Relaxed structures from a DFT study of In on Se's site in free-standing monolayer InSe

They can include metastable forms and reference structures, such as a clean host or a free molecule. Learned potentials proposed many of the starting structures, and made any amorphous part.

A slab (In73Se71, net moment 1 μB), relaxed in HSE06:
144
Lattice="24.2335 0 0 -12.1167 20.9868 0 0 0 21" pbc="T T F"
Se 0.021 2.357 7.051
Se 4.074 2.35 7.186
Se 20.187 2.316 7.233
Se -2.007 5.823 7.239
Se 2.034 5.877 7.19
Se 6.085 5.856 7.242
Se -10.107 19.842 7.209
Se -6.047 19.818 7.235
Se 6.023 19.808 7.249
Se 10.051 19.816 7.199
Se 8.1 2.341 7.258
Se 12.126 2.337 7.279
Se 16.156 2.33 7.275
Se 10.121 5.845 7.28
Se 14.154 5.838 7.295
Se 18.187 5.829 7.285
Se -4.041 9.311 7.312
Se -0.006 9.34 7.257
Se 4.048 9.349 7.264
Se 8.096 9.35 7.279
Se 12.135 9.343 7.302
Se 16.165 9.333 7.313
Se -6.072 12.825 7.322
Se -2.037 12.824 7.288
Se 2.006 12.826 7.279
Se 6.057 12.835 7.277
Se 10.107 12.843 7.295
Se 14.14 12.838 7.314
Se -8.099 16.339 7.312
Se -4.054 16.32 7.285
Se -0.021 16.318 7.282
Se 4.015 16.315 7.273
Se 8.062 16.324 7.269
Se 12.115 16.337 7.285
Se -2.029 19.821 7.277
Se 1.997 19.816 7.273
In 4.039 0.023 8.436
In -0.037 0.068 8.394
In -1.962 3.455 8.445
In 2.002 3.508 8.386
In 8.067 0.01 8.513
In 12.106 0.003 8.53
In 6.065 3.516 8.472
In 10.11 3.509 8.527
In 14.147 3.499 8.537
In 18.195 3.484 8.516
In -4.006 6.96 8.539
In 0.012 6.994 8.486
In 4.045 7.001 8.486
In 8.096 7.013 8.52
In 12.136 7.006 8.546
In -2.015 10.489 8.539
In 2.014 10.489 8.522
In 6.064 10.504 8.528
In 10.11 10.51 8.546
In -0.014 13.987 8.537
In 4.028 13.988 8.53
In 8.073 14.001 8.535
In -6.063 17.508 8.53
In -2.035 17.49 8.534
In 2.001 17.486 8.53
In 6.037 17.488 8.517
In 10.079 17.518 8.502
In -10.119 17.553 8.516
In 4.023 20.98 8.519
In 8.052 20.977 8.495
In 16.178 6.992 8.553
In -6.048 10.488 8.572
In 14.15 10.504 8.565
In -8.083 14.009 8.573
In -4.044 13.995 8.553
In 12.119 14.013 8.553
In 4.012 0.059 11.228
In 23.931 0.423 11.179
In 1.836 3.458 11.219
In 8.044 0.019 11.314
In 12.093 0.003 11.329
In -1.753 3.122 11.255
In 6.094 3.548 11.272
In 10.112 3.509 11.327
In 14.154 3.495 11.336
In 18.217 3.473 11.314
In -3.95 6.861 11.34
In 0.019 6.941 11.285
In 4.053 6.989 11.284
In 8.104 7.018 11.32
In 12.142 7.005 11.345
In -2.013 10.465 11.336
In 2.009 10.466 11.322
In 6.061 10.499 11.326
In 10.112 10.514 11.345
In -0.019 13.978 11.336
In 4.021 13.978 11.329
In 8.07 14.003 11.333
In -6.086 17.524 11.328
In -2.047 17.492 11.334
In 1.994 17.482 11.329
In 6.029 17.478 11.317
In 10.073 17.529 11.3
In 14.053 17.602 11.323
In 4.01 20.978 11.318
In 8.015 20.959 11.301
In 16.194 6.985 11.353
In -6.03 10.464 11.372
In 14.155 10.506 11.365
In -8.094 14.032 11.373
In -4.048 13.994 11.352
In 12.119 14.025 11.353
Se -10.297 20.113 12.412
Se 20.25 2.3 12.528
Se 4.011 2.39 12.463
Se -1.896 5.562 12.475
Se 2.048 5.792 12.516
Se 10.075 19.86 12.526
Se 12.121 2.335 12.584
Se 16.177 2.321 12.572
Se 8.073 2.352 12.565
Se 6.076 5.849 12.559
Se 10.111 5.84 12.583
Se 14.159 5.827 12.595
Se 18.214 5.791 12.592
Se -3.998 9.235 12.577
Se -0.001 9.268 12.568
Se 4.044 9.314 12.563
Se 8.087 9.343 12.584
Se 12.127 9.338 12.603
Se 16.169 9.318 12.616
Se -6.067 12.828 12.604
Se -2.033 12.804 12.593
Se 2.003 12.801 12.579
Se 6.051 12.829 12.584
Se 14.129 12.848 12.617
Se 10.097 12.851 12.595
Se -4.076 16.341 12.59
Se -0.028 16.317 12.584
Se 4.014 16.311 12.579
Se 8.066 16.342 12.569
Se -8.144 16.418 12.576
Se 12.09 16.381 12.587
Se -2.059 19.832 12.575
Se 1.99 19.816 12.58
Se 6.014 19.802 12.578
Se -6.13 19.871 12.553
In 1.133 1.803 13.949

A slab (In73Se71, charge -1), relaxed in HSE06:
144
Lattice="24.2335 0 0 -12.1167 20.9868 0 0 0 21" pbc="T T F"
Se 20.109 2.296 7.029
Se -2.046 5.923 6.968
Se 4.053 2.312 7.114
Se 12.098 2.322 7.143
Se 16.105 2.319 7.127
Se -0.048 2.443 7.056
Se 2.037 5.84 7.095
Se 14.113 5.847 7.146
Se 18.149 5.846 7.121
Se 0.011 9.335 7.145
Se 8.086 2.319 7.156
Se 6.063 5.836 7.168
Se 10.09 5.844 7.167
Se 4.06 9.328 7.191
Se -4.061 9.354 7.151
Se 8.084 9.351 7.2
Se 12.106 9.362 7.191
Se 16.135 9.361 7.166
Se -6.073 12.848 7.195
Se -2.014 12.822 7.172
Se 2.038 12.819 7.185
Se 6.085 12.845 7.226
Se 10.105 12.867 7.231
Se 14.123 12.868 7.221
Se -4.034 16.313 7.189
Se 0.012 16.306 7.183
Se 4.058 16.317 7.197
Se -8.095 16.356 7.226
Se -6.045 19.803 7.17
Se -2.011 19.801 7.17
Se 2.02 19.803 7.171
Se 6.065 19.819 7.191
Se 10.13 19.893 7.238
Se 8.119 16.369 7.251
Se 12.121 16.379 7.257
Se -10.136 19.877 7.265
In 18.164 3.485 8.337
In 22.093 3.595 8.313
In -4.017 6.981 8.347
In -0.026 6.952 8.326
In 4.059 0.021 8.431
In 16.158 0.003 8.413
In 20.196 0.06 8.447
In 1.995 3.496 8.393
In 6.037 3.478 8.376
In 10.094 3.499 8.404
In 14.115 3.503 8.388
In 4.01 6.97 8.415
In 8.07 7.003 8.428
In 12.109 7.014 8.418
In 16.146 7.009 8.39
In -6.065 10.503 8.427
In -2.016 10.474 8.404
In 2.019 10.476 8.425
In 14.131 10.522 8.444
In -4.03 13.98 8.438
In 0.009 13.972 8.433
In -2.008 17.475 8.432
In 2.03 17.479 8.437
In -4.033 20.975 8.417
In 0.005 20.983 8.412
In -0.008 0.204 8.517
In 6.058 10.502 8.461
In 10.095 10.524 8.46
In -8.078 14.022 8.468
In 4.043 13.992 8.457
In 8.09 14.037 8.491
In 12.117 14.047 8.49
In -6.047 17.492 8.452
In 6.064 17.509 8.464
In -10.095 17.556 8.508
In 10.12 17.592 8.515
In 22.137 3.232 11.132
In 18.1 3.498 11.135
In -0.015 6.829 11.132
In 16.157 0.003 11.214
In -0.266 1.039 11.199
In 1.918 3.095 11.214
In 6.128 3.503 11.175
In 10.113 3.499 11.201
In 14.104 3.504 11.185
In 3.973 6.871 11.214
In 20.241 6.886 11.151
In 8.071 7.004 11.226
In 12.111 7.013 11.216
In 16.146 7.009 11.186
In -2.003 10.416 11.201
In 2.009 10.422 11.222
In -6.04 10.458 11.224
In 14.135 10.518 11.243
In -4.013 13.947 11.237
In 0.012 13.944 11.233
In -1.997 17.46 11.231
In 2.033 17.468 11.236
In -8.026 20.938 11.228
In -4.011 20.967 11.216
In 0.014 20.978 11.212
In 20.199 0.049 11.263
In 6.04 10.472 11.26
In 10.092 10.523 11.259
In -8.06 13.997 11.267
In 4.036 13.97 11.255
In 8.094 14.05 11.29
In 12.117 14.051 11.29
In -10.081 17.532 11.312
In -6.025 17.464 11.252
In 6.067 17.501 11.26
In 10.168 17.687 11.317
Se 16.095 2.343 12.443
Se -2.009 5.635 12.375
Se 1.964 5.588 12.373
Se 14.13 5.836 12.447
Se 18.159 5.825 12.402
Se -4.023 9.238 12.43
Se -0.001 9.184 12.415
Se -10.095 19.912 12.432
Se 4.187 2.287 12.491
Se 8.12 2.321 12.461
Se 12.112 2.327 12.464
Se 20.011 2.37 12.492
Se 6.06 5.808 12.465
Se 10.098 5.83 12.464
Se 4.02 9.239 12.466
Se 8.079 9.325 12.501
Se 12.116 9.337 12.49
Se 16.151 9.325 12.474
Se -6.037 12.79 12.49
Se -1.999 12.751 12.473
Se 2.02 12.762 12.485
Se 6.066 12.821 12.506
Se 10.104 12.848 12.53
Se 14.14 12.842 12.513
Se -8.043 16.321 12.528
Se -4.002 16.279 12.491
Se 0.017 16.284 12.483
Se 4.043 16.305 12.503
Se 8.124 16.405 12.511
Se -5.993 19.789 12.496
Se -1.991 19.8 12.472
Se 2.023 19.809 12.471
Se 6.045 19.832 12.49
Se 10.222 20.073 12.46
Se 12.126 16.378 12.558
In 1.599 1.355 14.032

A slab (In73Se71, charge -1), relaxed in HSE06:
144
Lattice="24.2335 0 0 -12.1167 20.9868 0 0 0 21" pbc="T T F"
Se 8.105 2.338 7.212
Se 12.13 2.329 7.213
Se 16.155 2.321 7.212
Se 20.186 2.3 7.179
Se 0.1 2.39 7.154
Se 4.052 2.369 7.206
Se -1.984 5.8 7.231
Se 2.057 5.821 7.21
Se 10.136 5.845 7.216
Se 14.172 5.837 7.238
Se 6.097 5.852 7.195
Se 0.003 9.31 7.24
Se 4.056 9.346 7.213
Se 12.153 9.347 7.242
Se 8.111 9.352 7.216
Se 2.003 12.809 7.236
Se 6.061 12.836 7.212
Se 10.121 12.85 7.235
Se -0.03 16.305 7.236
Se 4.009 16.304 7.217
Se 8.065 16.325 7.207
Se 12.13 16.353 7.247
Se -6.069 19.832 7.236
Se -2.04 19.814 7.235
Se 1.989 19.805 7.218
Se 6.021 19.8 7.2
Se 10.059 19.824 7.165
Se -10.097 19.861 7.212
Se 18.211 5.824 7.256
Se -4.028 9.286 7.296
Se 16.181 9.33 7.271
Se -6.068 12.818 7.291
Se -2.037 12.806 7.252
Se 14.153 12.843 7.268
Se -8.105 16.349 7.291
Se -4.063 16.315 7.25
In -0.032 0.075 8.413
In -1.961 3.424 8.436
In 6.065 3.511 8.449
In 8.06 0.018 8.486
In 12.098 -0.001 8.474
In 4.03 0.064 8.472
In 10.114 3.506 8.464
In 14.149 3.492 8.471
In 18.2 3.465 8.463
In -3.971 6.931 8.528
In 0.052 6.955 8.481
In 4.053 6.992 8.45
In 8.102 7.009 8.46
In 12.148 7.006 8.482
In 16.195 6.986 8.506
In -6.033 10.479 8.541
In -1.999 10.471 8.513
In 2.025 10.468 8.488
In 6.074 10.502 8.464
In 10.122 10.514 8.481
In 14.163 10.508 8.514
In -8.077 14.018 8.538
In -4.039 13.991 8.517
In -0.014 13.973 8.494
In 4.029 13.975 8.474
In 8.078 14.003 8.468
In 12.128 14.028 8.502
In -6.067 17.517 8.508
In -2.041 17.486 8.493
In 1.996 17.475 8.475
In 6.035 17.477 8.459
In 10.081 17.523 8.453
In -10.118 17.578 8.517
In 4.018 20.973 8.461
In 8.053 20.971 8.455
In 2.072 3.527 8.674
In 23.896 0.394 11.199
In 22.382 3.016 11.226
In 6.098 3.533 11.244
In 4.087 7.011 11.246
In 10.053 17.512 11.25
In 8.038 0.028 11.287
In 12.082 -0.002 11.274
In 3.988 0.119 11.273
In 18.173 3.45 11.26
In 10.124 3.509 11.262
In 14.141 3.49 11.269
In -3.911 6.81 11.332
In 0.076 6.894 11.282
In 8.118 7.019 11.258
In 12.155 7.009 11.28
In 16.207 6.981 11.305
In -1.998 10.446 11.308
In 2.023 10.445 11.29
In -6.015 10.452 11.34
In 6.08 10.511 11.261
In 10.127 10.521 11.279
In 14.168 10.513 11.313
In -4.044 13.989 11.315
In -0.02 13.964 11.293
In 4.02 13.962 11.273
In 8.073 13.999 11.265
In 12.129 14.045 11.3
In -8.093 14.052 11.338
In -6.09 17.533 11.304
In -2.054 17.486 11.292
In 1.984 17.468 11.274
In 6.016 17.456 11.258
In -10.197 17.698 11.321
In 7.986 20.934 11.265
In 3.99 20.966 11.26
In 1.813 3.381 11.578
Se -10.319 20.144 12.444
Se 12.127 2.33 12.527
Se 16.135 2.305 12.52
Se 20.137 2.262 12.517
Se 8.123 2.36 12.522
Se -1.854 5.487 12.46
Se 10.134 5.844 12.517
Se 14.165 5.822 12.532
Se 18.21 5.77 12.548
Se 6.116 5.863 12.509
Se -3.987 9.21 12.544
Se 0.008 9.259 12.536
Se 12.139 9.341 12.541
Se 4.086 9.352 12.523
Se 8.109 9.352 12.517
Se 2.005 12.794 12.531
Se 6.062 12.835 12.526
Se 10.105 12.856 12.529
Se -0.032 16.305 12.535
Se 4 16.294 12.522
Se 8.046 16.319 12.515
Se -8.158 16.432 12.537
Se 12.082 16.388 12.539
Se -2.055 19.824 12.53
Se 1.974 19.801 12.523
Se 5.975 19.771 12.524
Se 10.014 19.807 12.505
Se -6.118 19.863 12.53
Se 4.169 2.385 12.556
Se 2.13 5.915 12.561
Se 16.173 9.313 12.571
Se -6.067 12.823 12.562
Se -2.031 12.794 12.557
Se 14.131 12.851 12.569
Se -4.074 16.33 12.555
In 0.094 2.356 13.846

A slab (In73Se71, charge +2, net moment 1 μB), relaxed in rev-vdW-DF2:
144
Lattice="24.2958 0 0 -12.1479 21.0408 0 0 0 21" pbc="T T F"
Se 4.19 2.291 7.682
Se 2.054 5.989 7.685
Se 8.169 2.325 7.788
Se 12.167 2.33 7.822
Se 16.178 2.326 7.833
Se 20.17 2.288 7.808
Se 10.146 5.849 7.809
Se 14.181 5.846 7.828
Se -2.027 5.942 7.781
Se 6.096 5.857 7.818
Se -4.056 9.375 7.833
Se 4.073 9.418 7.788
Se 8.114 9.368 7.809
Se 12.159 9.357 7.824
Se 16.202 9.356 7.835
Se -6.068 12.86 7.841
Se -2.024 12.866 7.836
Se 2.022 12.875 7.829
Se 6.076 12.877 7.82
Se 10.129 12.863 7.826
Se 14.18 12.858 7.833
Se -8.079 16.344 7.829
Se -4.042 16.361 7.835
Se 0 16.365 7.838
Se 4.042 16.367 7.839
Se 8.077 16.351 7.829
Se -10.038 19.817 7.77
Se 10.039 19.827 7.8
Se -6.057 19.864 7.847
Se -2.011 19.861 7.828
Se 2.023 19.865 7.84
Se 18.225 5.845 7.858
Se 0.001 9.369 7.85
Se 12.15 16.366 7.854
Se 6.066 19.867 7.877
Se 0.085 2.379 8.491
In 22.037 3.655 9.007
In 2.486 3.772 9.019
In 12.16 20.746 9.006
In 4.088 0.021 9.103
In 8.134 0.004 9.116
In 12.149 -0.001 9.129
In 6.176 3.502 9.069
In 10.162 3.52 9.109
In 14.158 3.517 9.126
In 18.149 3.513 9.134
In 0.04 7.038 9.109
In 8.138 7.036 9.099
In 12.156 7.024 9.117
In 16.178 7.03 9.131
In -4.081 7.072 9.134
In 4.096 7.104 9.07
In -2.032 10.545 9.133
In 2.047 10.55 9.117
In 6.105 10.547 9.108
In 10.137 10.521 9.115
In 14.173 10.52 9.127
In 18.209 10.534 9.137
In -4.045 14.029 9.136
In -0.001 14.034 9.133
In 4.049 14.028 9.128
In 8.1 14.008 9.123
In 12.153 14.001 9.128
In 16.203 14.008 9.135
In -10.087 17.476 9.128
In -6.057 17.515 9.13
In -2.019 17.53 9.133
In 2.016 17.529 9.138
In 6.056 17.507 9.144
In 10.091 17.466 9.128
In 4.018 21.038 9.146
In 8.066 21.018 9.173
In 0.013 2.344 11.307
In 4.046 0.025 11.915
In 8.115 0.006 11.923
In 6.168 3.512 11.888
In 10.148 3.52 11.917
In 14.137 3.517 11.934
In 21.768 3.696 11.882
In 2.45 3.759 11.86
In 0.021 7.002 11.921
In 8.136 7.035 11.905
In 12.15 7.024 11.926
In 16.169 7.033 11.94
In 4.102 7.095 11.889
In -2.031 10.536 11.938
In 2.038 10.533 11.924
In 6.099 10.536 11.916
In 10.134 10.517 11.925
In 14.17 10.519 11.937
In 18.207 10.531 11.946
In -4.048 14.029 11.945
In -0.005 14.028 11.941
In 4.04 14.017 11.937
In 8.09 13.991 11.931
In 12.151 13.993 11.936
In 16.198 14.01 11.944
In 10.068 17.422 11.945
In -6.065 17.521 11.935
In -2.027 17.53 11.94
In 2.006 17.524 11.946
In 14.197 17.476 11.945
In 12.055 20.511 11.877
In -0.014 21.038 11.938
In 18.098 3.515 11.951
In 20.207 7.066 11.952
In 6.042 17.499 11.951
In 4.003 21.031 11.952
In 8.05 21.011 11.981
Se 8.136 2.341 13.221
Se 12.139 2.335 13.232
Se 10.129 5.849 13.216
Se 14.165 5.847 13.231
Se 18.209 5.849 13.228
Se 6.087 5.852 13.16
Se 0.003 9.331 13.194
Se 4.071 9.385 13.222
Se 8.106 9.355 13.215
Se 12.15 9.353 13.226
Se 16.194 9.356 13.24
Se -6.072 12.86 13.241
Se -2.026 12.856 13.24
Se 2.016 12.851 13.231
Se 6.068 12.852 13.23
Se 10.122 12.851 13.229
Se 14.175 12.854 13.238
Se 4.027 16.349 13.243
Se -8.086 16.355 13.246
Se -4.053 16.367 13.238
Se -0.012 16.359 13.239
Se 12.145 16.353 13.221
Se 6.036 19.849 13.242
Se -6.094 19.886 13.19
Se -2.037 19.869 13.231
Se 1.999 19.86 13.244
Se 4.147 2.344 13.255
Se 16.139 2.326 13.258
Se 20.122 2.306 13.318
Se -2.024 5.857 13.261
Se 2.081 5.932 13.26
Se -4.052 9.369 13.25
Se 8.06 16.319 13.255
Se 10.032 19.775 13.316
Se -10.115 19.867 13.255

A slab (In73Se71, charge +1, net moment 2 μB), relaxed in rev-vdW-DF2:
144
Lattice="24.2958 0 0 -12.1479 21.0408 0 0 0 21" pbc="T T F"
Se 4.125 2.295 7.721
Se 20.172 2.295 7.721
Se -2.024 5.933 7.721
Se 2.026 5.932 7.721
Se -10.047 19.828 7.72
Se 10.049 19.829 7.72
Se 8.132 2.328 7.764
Se 12.149 2.331 7.769
Se 16.165 2.328 7.764
Se 6.07 5.843 7.804
Se 10.127 5.845 7.764
Se 14.17 5.845 7.763
Se 18.227 5.843 7.803
Se 0.001 9.349 7.829
Se -4.056 9.386 7.764
Se 4.057 9.386 7.764
Se 8.1 9.355 7.764
Se 12.148 9.352 7.761
Se 16.197 9.355 7.763
Se -6.067 12.863 7.77
Se -2.02 12.865 7.781
Se 2.022 12.865 7.781
Se 6.068 12.863 7.77
Se 10.122 12.857 7.763
Se 14.175 12.857 7.763
Se -8.072 16.342 7.764
Se 8.073 16.342 7.764
Se -4.041 16.366 7.781
Se 0.001 16.366 7.783
Se 4.043 16.366 7.781
Se 12.149 16.371 7.803
Se -6.076 19.874 7.828
Se -2.02 19.866 7.781
Se 2.022 19.866 7.781
Se 6.077 19.874 7.828
Se 0 2.338 8.734
In 4.047 0.002 9.103
In 8.123 0.002 9.081
In 12.149 -0.001 9.072
In 16.174 0.002 9.081
In 20.25 0.002 9.103
In 6.131 3.489 9.063
In 10.142 3.514 9.062
In 14.155 3.514 9.062
In 18.166 3.489 9.062
In 2.368 3.705 9.092
In 21.929 3.706 9.092
In 0.001 7.011 9.103
In 8.118 7.025 9.061
In 12.148 7.019 9.055
In 16.179 7.025 9.061
In -4.061 7.072 9.062
In 4.062 7.072 9.063
In -2.037 10.541 9.082
In 2.039 10.541 9.082
In 6.089 10.534 9.063
In 10.128 10.519 9.055
In 14.169 10.519 9.055
In 18.208 10.534 9.062
In -4.047 14.029 9.073
In 0.001 14.033 9.078
In 4.048 14.029 9.073
In 8.096 14.009 9.062
In 12.149 14.006 9.06
In 16.201 14.009 9.062
In -10.079 17.495 9.063
In -6.063 17.513 9.081
In -2.019 17.532 9.078
In 2.02 17.532 9.078
In 6.064 17.513 9.081
In 10.08 17.495 9.062
In 12.149 20.645 9.093
In 0 2.338 11.579
In 4.039 0.007 11.921
In 8.123 0.002 11.886
In 12.149 -0.002 11.881
In 16.174 0.003 11.886
In 20.258 0.007 11.921
In 6.16 3.501 11.879
In 10.149 3.516 11.869
In 14.148 3.516 11.869
In 18.137 3.501 11.878
In 2.438 3.746 11.934
In 21.859 3.746 11.934
In 0 7.002 11.922
In 8.126 7.03 11.865
In 12.148 7.02 11.864
In 16.171 7.03 11.865
In -4.086 7.092 11.878
In 4.087 7.092 11.879
In -2.038 10.541 11.887
In 2.039 10.541 11.886
In 6.094 10.538 11.869
In 10.129 10.518 11.864
In 14.168 10.518 11.864
In 18.203 10.539 11.869
In -4.047 14.029 11.881
In 0.001 14.034 11.884
In 4.048 14.029 11.881
In 8.094 14.002 11.869
In 12.149 13.997 11.865
In 16.203 14.002 11.869
In -10.074 17.464 11.878
In -6.063 17.513 11.886
In -2.019 17.532 11.884
In 2.02 17.532 11.884
In 6.064 17.513 11.886
In 10.075 17.464 11.878
In 12.149 20.565 11.934
Se 6.089 5.853 13.139
Se 18.209 5.853 13.139
Se 12.148 16.35 13.139
Se 8.153 2.336 13.188
Se 12.149 2.337 13.172
Se 16.144 2.336 13.188
Se 10.132 5.849 13.163
Se 14.165 5.849 13.163
Se -4.073 9.4 13.188
Se 0.001 9.363 13.156
Se 4.075 9.4 13.189
Se 8.107 9.357 13.163
Se 12.149 9.352 13.158
Se 16.19 9.358 13.163
Se 10.123 12.85 13.163
Se 14.174 12.85 13.163
Se -6.072 12.86 13.172
Se -2.023 12.869 13.18
Se 2.024 12.869 13.18
Se 6.073 12.86 13.172
Se -8.069 16.32 13.188
Se 8.07 16.321 13.188
Se -4.039 16.362 13.179
Se 0.001 16.366 13.179
Se 4.041 16.362 13.179
Se -6.064 19.867 13.156
Se -2.016 19.866 13.179
Se 2.018 19.866 13.179
Se 6.066 19.867 13.156
Se 4.186 2.321 13.28
Se 20.111 2.322 13.279
Se -2.078 5.972 13.28
Se 2.078 5.971 13.28
Se -10.04 19.763 13.279
Se 10.041 19.763 13.279

A slab (In73Se71, net moment 1 μB), relaxed in rev-vdW-DF2:
144
Lattice="24.2958 0 0 -12.1479 21.0408 0 0 0 21" pbc="T T F"
Se 0.021 2.35 7.015
Se 4.079 2.351 7.149
Se 20.249 2.318 7.241
Se -2.009 5.842 7.234
Se 2.031 5.902 7.157
Se 6.096 5.866 7.225
Se -0.006 9.371 7.239
Se 4.055 9.375 7.246
Se -10.124 19.872 7.162
Se -6.056 19.862 7.205
Se 6.044 19.862 7.244
Se 10.069 19.857 7.177
Se 8.117 2.345 7.25
Se 12.158 2.343 7.278
Se 16.206 2.337 7.28
Se 14.191 5.845 7.291
Se 18.237 5.836 7.279
Se 10.144 5.851 7.273
Se -4.049 9.333 7.296
Se 16.208 9.345 7.3
Se 8.113 9.364 7.265
Se 12.164 9.354 7.288
Se -6.083 12.85 7.302
Se -2.04 12.86 7.272
Se 2.013 12.864 7.264
Se 6.071 12.865 7.26
Se 10.129 12.862 7.275
Se 14.178 12.856 7.292
Se -8.11 16.364 7.279
Se -4.06 16.36 7.268
Se -0.016 16.364 7.269
Se 4.029 16.361 7.263
Se 8.081 16.359 7.254
Se 12.141 16.362 7.253
Se -2.03 19.873 7.264
Se 2.007 19.871 7.267
In 4.049 0.016 8.43
In -0.028 0.053 8.389
In 2.004 3.522 8.399
In 8.085 0.004 8.533
In -1.944 3.459 8.463
In 6.062 3.516 8.486
In 0.018 7.021 8.51
In 4.045 7.016 8.496
In 8.109 7.022 8.544
In 2.018 10.52 8.541
In 6.078 10.527 8.547
In 6.057 17.533 8.542
In -10.142 17.58 8.505
In -6.079 17.55 8.541
In 10.109 17.554 8.514
In 8.081 21.023 8.529
In 12.138 0.002 8.56
In 10.131 3.512 8.56
In 14.187 3.503 8.574
In 18.252 3.491 8.558
In -4.016 6.979 8.565
In 12.165 7.014 8.574
In 16.222 7.002 8.581
In -6.062 10.509 8.592
In -2.02 10.52 8.558
In 10.133 10.525 8.566
In 14.185 10.519 8.584
In -8.102 14.033 8.584
In -4.054 14.03 8.571
In -0.012 14.026 8.558
In 4.041 14.025 8.552
In 8.094 14.03 8.553
In 12.149 14.035 8.564
In -2.038 17.536 8.556
In 2.009 17.533 8.556
In 4.039 21.032 8.553
In 4.011 0.041 11.229
In 24.008 0.366 11.202
In 1.699 3.494 11.237
In 8.056 0.014 11.341
In -1.66 3.162 11.283
In 6.064 3.548 11.297
In 0.017 6.993 11.32
In 4.052 7.007 11.302
In 2.016 10.504 11.349
In 6.052 17.526 11.35
In -6.104 17.566 11.348
In 10.105 17.554 11.32
In 14.1 17.605 11.321
In 8.053 21.013 11.343
In 12.123 0.001 11.366
In 10.122 3.51 11.367
In 14.2 3.499 11.38
In 18.304 3.479 11.364
In -3.959 6.888 11.374
In 8.113 7.024 11.351
In 12.17 7.011 11.381
In 16.24 6.993 11.389
In -6.045 10.486 11.4
In -2.02 10.505 11.364
In 6.074 10.524 11.353
In 10.135 10.527 11.372
In 14.191 10.519 11.391
In -4.061 14.033 11.377
In -0.017 14.021 11.365
In 4.035 14.018 11.358
In 8.091 14.03 11.358
In 12.15 14.041 11.371
In -8.111 14.053 11.393
In -2.052 17.539 11.363
In 2.003 17.531 11.363
In 4.029 21.031 11.359
Se 3.923 2.391 12.482
Se -1.896 5.602 12.546
Se -10.314 20.108 12.453
Se 16.242 2.327 12.646
Se 20.378 2.314 12.588
Se 8.058 2.353 12.626
Se 2.044 5.826 12.581
Se 6.072 5.855 12.619
Se -4.005 9.267 12.645
Se -0.002 9.319 12.639
Se 4.05 9.338 12.622
Se 8.101 9.357 12.647
Se 2.011 12.843 12.644
Se 6.067 12.859 12.648
Se -8.159 16.443 12.631
Se 4.03 16.357 12.646
Se 8.092 16.374 12.631
Se 12.128 16.402 12.637
Se -6.16 19.921 12.61
Se -2.071 19.885 12.642
Se 10.109 19.884 12.6
Se 12.149 2.339 12.656
Se 10.128 5.849 12.654
Se 14.196 5.837 12.669
Se 18.269 5.807 12.67
Se 16.213 9.335 12.681
Se 12.156 9.353 12.669
Se -2.039 12.848 12.658
Se -6.08 12.856 12.666
Se 10.122 12.872 12.655
Se 14.167 12.869 12.674
Se -4.089 16.386 12.65
Se -0.027 16.364 12.65
Se 1.998 19.87 12.653
Se 6.043 19.855 12.652
In 1.167 1.77 13.985
